Relaxed crystal structures

SrPt3Ga6 (P21/m), relaxed in r2SCAN:
{"group": "P2_1/m", "cell": {"a": 9.48, "b": 4.201, "c": 9.678, "beta": 97.63}, "sites": [["Sr", "2e", 0.2149, 0.25, 0.0795], ["Pt", "2e", 0.3483, 0.25, 0.4796], ["Pt", "2e", 0.6435, 0.25, 0.1379], ["Pt", "2e", 0.982, 0.25, 0.6999], ["Ga", "2e", 0.0812, 0.25, 0.4551], ["Ga", "2e", 0.2577, 0.25, 0.7179], ["Ga", "2e", 0.5212, 0.25, 0.8895], ["Ga", "2e", 0.5704, 0.25, 0.3721], ["Ga", "2e", 0.7056, 0.25, 0.667], ["Ga", "2e", 0.9109, 0.25, 0.1836]]}

Sr4Ga10Ge13 (I-43m), relaxed in r2SCAN:
{"group": "I-43m", "cell": {"a": 10.653}, "sites": [["Sr", "8c", 0.1831, 0.1831, 0.1831], ["Ga", "12d", 0.25, 0.5, 0], ["Ga", "8c", 0.3665, 0.3665, 0.3665], ["Ge", "2a", 0, 0, 0], ["Ge", "24g", 0.4161, 0.4161, 0.1455]]}

Sr4Ga10Sn13 (I-43m), relaxed in PBEsol:
{"group": "I-43m", "cell": {"a": 11.417}, "sites": [["Sr", "8c", 0.1783, 0.1783, 0.1783], ["Ga", "12d", 0.25, 0.5, 0], ["Ga", "8c", 0.3656, 0.3656, 0.3656], ["Sn", "2a", 0, 0, 0], ["Sn", "24g", 0.4104, 0.4104, 0.1438]]}

Sr4Ga11Ge12 (Pm-3n), relaxed in r2SCAN:
{"group": "Pm-3n", "cell": {"a": 10.729}, "sites": [["Sr", "2a", 0, 0, 0], ["Sr", "6d", 0.25, 0.5, 0], ["Ga", "6c", 0.25, 0, 0.5], ["Ga", "16i", 0.1832, 0.1832, 0.1832], ["Ge", "24k", 0, 0.3105, 0.1148]]}

Sr4Ga10Sn13 (I-43m), relaxed in r2SCAN:
{"group": "I-43m", "cell": {"a": 11.487}, "sites": [["Sr", "8c", 0.1789, 0.1789, 0.1789], ["Ga", "12d", 0.25, 0.5, 0], ["Ga", "8c", 0.3651, 0.3651, 0.3651], ["Sn", "2a", 0, 0, 0], ["Sn", "24g", 0.4104, 0.4104, 0.1437]]}
